Relaxed surfaces of Mg3HgSe4 (P-43m)

Miller indices refer to the conventional cell with roughly a = 6.0 Å. A slab's termination, or an adsorbate's site, needn't be the most stable one. Unless it was free, the lattice is the bulk crystal's, which may come from another functional.

A (100) slab with Hg2Mg2Se4 beyond the crystal's formula (3 Hg, 5 Mg and 8 Se atoms), relaxed in r2SCAN+rVV10:
16
Lattice="5.9795 0 0 0 5.9795 0 0 0 26.2789" pbc="T T F"
Hg 0 0 8.425
Se 1.72 1.72 8.633
Se 4.26 4.26 8.633
Mg 2.99 0 10.133
Mg 0 2.99 10.133
Se 4.449 1.531 11.599
Se 1.531 4.449 11.599
Hg 0 0 13.139
Mg 2.99 2.99 13.139
Se 1.531 1.531 14.68
Se 4.449 4.449 14.68
Mg 2.99 0 16.145
Mg 0 2.99 16.145
Se 4.26 1.72 17.646
Se 1.72 4.26 17.646
Hg 0 0 17.854

A (100) slab with Hg2Se4 beyond the crystal's formula (6 Hg, 12 Mg and 20 Se atoms), relaxed in r2SCAN+rVV10:
38
Lattice="5.9795 0 0 0 11.9589 0 0 0 29.3585" pbc="T T F"
Se 0.835 8.116 7.345
Se 5.145 9.822 7.345
Mg 2.99 8.969 8.703
Hg 0.319 6.36 9.322
Hg 5.661 11.578 9.322
Se 4.322 1.621 10.025
Se 1.657 4.358 10.025
Se 4.275 7.568 10.431
Se 1.705 10.37 10.431
Mg 0 2.99 11.469
Mg 3.079 0.165 11.727
Mg 2.9 5.814 11.727
Mg 0 8.969 11.83
Se 1.507 1.63 13.092
Se 4.472 4.35 13.092
Se 1.537 7.449 13.186
Se 4.443 10.49 13.186
Hg 0 0.118 14.679
Mg 2.99 2.99 14.679
Hg 0 5.862 14.679
Mg 2.99 8.969 14.679
Se 4.443 7.449 16.172
Se 1.537 10.49 16.172
Se 4.472 1.63 16.267
Se 1.507 4.35 16.267
Mg 0 8.969 17.528
Mg 2.9 0.165 17.631
Mg 3.079 5.814 17.631
Mg 0 2.99 17.89
Se 1.705 7.568 18.928
Se 4.275 10.37 18.928
Se 1.657 1.621 19.334
Se 4.322 4.358 19.334
Hg 5.661 6.36 20.036
Hg 0.319 11.578 20.036
Mg 2.99 8.969 20.656
Se 5.145 8.116 22.013
Se 0.835 9.822 22.013

A (210) slab (8 Hg, 24 Mg and 32 Se atoms), relaxed in r2SCAN+rVV10 with the first 24 atoms held:
64
Lattice="11.9589 0 0 0 13.3705 0 0 0 25.0164" pbc="T T F"
Se 1.54 7.334 10.563
Se 7.519 7.334 10.563
Hg 0 2.674 11.171
Hg 5.979 2.674 11.171
Mg 2.99 9.359 11.171
Mg 8.969 9.359 11.171
Se 1.54 11.385 11.779
Se 7.519 11.385 11.779
Se 4.44 4.74 11.86
Se 10.419 4.74 11.86
Mg 2.99 0 12.508
Mg 8.969 0 12.508
Mg 0 6.685 12.508
Mg 5.979 6.685 12.508
Se 1.54 1.985 13.237
Se 7.519 1.985 13.237
Se 4.44 8.631 13.157
Se 10.419 8.631 13.157
Mg 2.99 4.011 13.845
Mg 8.969 4.011 13.845
Hg 0 10.696 13.845
Hg 5.979 10.696 13.845
Se 1.54 6.037 14.453
Se 7.519 6.037 14.453
Se 4.062 5.878 7.475
Se 6.68 12.798 7.635
Se 10.142 5.842 7.712
Se 1.753 12.719 7.861
Hg 10.132 8.228 8.247
Mg 4.235 12.257 8.497
Hg 5.638 7.183 8.781
Mg 8.118 1.044 8.911
Se 7.221 3.366 8.965
Se 1.334 3.599 9.025
Se 9.855 10.531 9.036
Mg 2.416 1.385 9.068
Se 4.653 9.857 9.289
Mg 6.927 11.02 9.318
Mg 0.014 5.68 9.391
Mg 3.163 5.343 9.727
Mg 0.092 12.078 9.691
Mg 8.725 5.141 9.827
Se 10.32 0.607 10.35
Se 4.335 0.663 10.505
Se 10.315 12.708 14.511
Se 4.34 12.763 14.666
Mg 2.746 8.23 15.189
Mg 6.072 1.292 15.325
Mg 9.142 8.027 15.289
Mg 5.993 7.69 15.625
Mg 0.948 2.351 15.699
Se 10.632 3.514 15.728
Mg 8.396 11.985 15.948
Se 3.875 2.84 15.981
Se 7.313 9.772 15.991
Se 1.241 10.005 16.051
Mg 2.139 12.327 16.105
Hg 11.618 6.187 16.236
Mg 10.215 1.114 16.52
Hg 4.153 5.143 16.77
Se 7.733 0.651 17.155
Se 4.163 7.528 17.304
Se 0.701 0.573 17.381
Se 10.041 7.493 17.542

A (211) slab (5 Hg, 15 Mg and 20 Se atoms), relaxed in r2SCAN+rVV10 with the first 12 atoms held:
40
Lattice="8.4562 0 0 0 10.3567 0 0 0 26.5622" pbc="T T F"
Se 2.051 2.563 12.042
Se 6.406 2.563 12.042
Mg 2.114 0 12.079
Mg 6.342 0 12.079
Mg 0 3.452 13.299
Hg 4.228 3.452 13.299
Se 4.228 6.119 13.299
Se 0 6.015 13.373
Mg 2.114 6.904 14.52
Mg 6.342 6.904 14.52
Se 2.178 9.468 14.483
Se 6.279 9.468 14.483
Se 1.682 9.539 7.062
Hg 3.184 1.054 7.693
Se 4.203 3.2 8.208
Se 8.434 2.903 8.318
Mg 0.075 0.491 8.575
Se 6.182 6.105 9.341
Mg 2.158 8.548 9.32
Mg 2.068 3.567 9.619
Mg 6.352 3.55 9.612
Se 2.183 6.115 9.749
Se 4.159 9.501 10.736
Hg 8.203 6.489 10.791
Se 0.027 9.516 10.762
Mg 4.368 6.88 10.902
Se 0.038 2.626 15.734
Mg 4.247 0.023 15.778
Se 4.179 2.585 15.828
Hg 8.445 10.262 15.932
Mg 6.344 3.614 16.557
Se 1.904 5.923 16.883
Se 6.174 6.088 16.982
Mg 2.094 3.32 17.22
Mg 8.31 7.176 17.717
Hg 3.676 7.52 17.675
Se 4.413 9.784 18.29
Se 8.391 9.526 18.439
Mg 2.116 0.389 18.947
Se 2.1 2.722 19.555
